Relaxed crystal structures

Te2SeO7 (Pmn21), relaxed in HSE06+D3:
{"group": "Pmn2_1", "cell": {"a": 8.588, "b": 7.325, "c": 4.769}, "sites": [["Te", "4b", 0.2051, 0.1708, 0], ["Se", "2a", 0, 0.4606, 0.429], ["O", "2a", 0, 0.1017, 0.123], ["O", "2a", 0, 0.3083, 0.68], ["O", "2a", 0, 0.6683, 0.5434], ["O", "4b", 0.157, 0.4287, 0.2357], ["O", "4b", 0.2165, 0.9179, 0.8432]]}

CsNbB2O6 (Pmn21), relaxed in HSE06+D3:
{"group": "Pmn2_1", "cell": {"a": 7.522, "b": 3.956, "c": 9.658}, "sites": [["Cs", "2a", 0, 0.0383, 0], ["Nb", "2a", 0, 0.3697, 0.3932], ["B", "4b", 0.1637, 0.5144, 0.6811], ["O", "2a", 0, 0.5436, 0.7471], ["O", "2a", 0, 0.9203, 0.3929], ["O", "4b", 0.1773, 0.4263, 0.5468], ["O", "4b", 0.1906, 0.4176, 0.2578]]}

RbTaB2O6 (Pmn21), relaxed in HSE06+D3:
{"group": "Pmn2_1", "cell": {"a": 7.444, "b": 3.884, "c": 9.454}, "sites": [["Rb", "2a", 0, 0.0478, 0], ["Ta", "2a", 0, 0.3423, 0.397], ["B", "4b", 0.1655, 0.5158, 0.6845], ["O", "2a", 0, 0.5448, 0.7523], ["O", "2a", 0, 0.8675, 0.3978], ["O", "4b", 0.1821, 0.3844, 0.5532], ["O", "4b", 0.1908, 0.3665, 0.2565]]}

RbSbB2O6 (Pmn21), relaxed in HSE06+D3:
{"group": "Pmn2_1", "cell": {"a": 7.331, "b": 3.812, "c": 9.332}, "sites": [["Rb", "2a", 0, 0.0626, 0], ["Sb", "2a", 0, 0.3676, 0.4064], ["B", "4b", 0.17, 0.5186, 0.6877], ["O", "2a", 0, 0.5464, 0.7527], ["O", "2a", 0, 0.8685, 0.4084], ["O", "4b", 0.1854, 0.3471, 0.2572], ["O", "4b", 0.1931, 0.3784, 0.5551]]}

NaTmTi2O6 (Pmn21), relaxed in HSE06+D3:
{"group": "Pmn2_1", "cell": {"a": 7.447, "b": 5.409, "c": 5.184}, "sites": [["Na", "2a", 0, 0.2145, 0], ["Tm", "2a", 0, 0.6765, 0.4758], ["Ti", "4b", 0.2479, 0.2355, 0.4836], ["O", "2a", 0, 0.2765, 0.5742], ["O", "2a", 0, 0.7776, 0.8867], ["O", "4b", 0.1952, 0.9412, 0.3065], ["O", "4b", 0.2077, 0.4621, 0.2109]]}

NaNdTi2O6 (Pmn21), relaxed in HSE06+D3:
{"group": "Pmn2_1", "cell": {"a": 7.587, "b": 5.411, "c": 5.341}, "sites": [["Na", "2a", 0, 0.2262, 0], ["Nd", "2a", 0, 0.7067, 0.4881], ["Ti", "4b", 0.2483, 0.2415, 0.49], ["O", "2a", 0, 0.2625, 0.5662], ["O", "2a", 0, 0.764, 0.9287], ["O", "4b", 0.2131, 0.9608, 0.2899], ["O", "4b", 0.2157, 0.4671, 0.2209]]}

KNbB2O6 (Pmn21), relaxed in HSE06+D3:
{"group": "Pmn2_1", "cell": {"a": 7.36, "b": 3.944, "c": 9.075}, "sites": [["K", "2a", 0, 0.023, 0], ["Nb", "2a", 0, 0.2806, 0.3968], ["B", "4b", 0.1663, 0.5149, 0.6863], ["O", "2a", 0, 0.5413, 0.7593], ["O", "2a", 0, 0.8306, 0.3975], ["O", "4b", 0.1835, 0.3494, 0.5571], ["O", "4b", 0.1912, 0.3282, 0.2503]]}

CsTaB2O6 (Pmn21), relaxed in HSE06+D3:
{"group": "Pmn2_1", "cell": {"a": 7.553, "b": 3.887, "c": 9.749}, "sites": [["Cs", "2a", 0, -0.0284, 0], ["Ta", "2a", 0, 0.5844, 0.3898], ["B", "4b", 0.1631, 0.4896, 0.6781], ["O", "2a", 0, 0.0631, 0.388], ["O", "2a", 0, 0.4681, 0.744], ["O", "4b", 0.1768, 0.5557, 0.5429], ["O", "4b", 0.1914, 0.5624, 0.2554]]}

KTaB2O6 (Pmn21), relaxed in HSE06+D3:
{"group": "Pmn2_1", "cell": {"a": 7.373, "b": 3.89, "c": 9.184}, "sites": [["K", "2a", 0, 0.0276, 0], ["Ta", "2a", 0, 0.3046, 0.3959], ["B", "4b", 0.1664, 0.5138, 0.6849], ["O", "2a", 0, 0.5384, 0.7566], ["O", "2a", 0, 0.8331, 0.3965], ["O", "4b", 0.1843, 0.3538, 0.5554], ["O", "4b", 0.1916, 0.3328, 0.2504]]}

CaTiO3 (Pnma), relaxed in HSE06+D3:
{"group": "Pnma", "cell": {"a": 5.389, "b": 7.546, "c": 5.307}, "sites": [["Ca", "4c", 0.0404, 0.25, 0.992], ["Ti", "4b", 0, 0, 0.5], ["O", "4c", 0.4819, 0.25, 0.076], ["O", "8d", 0.2901, 0.0396, 0.7092]]}
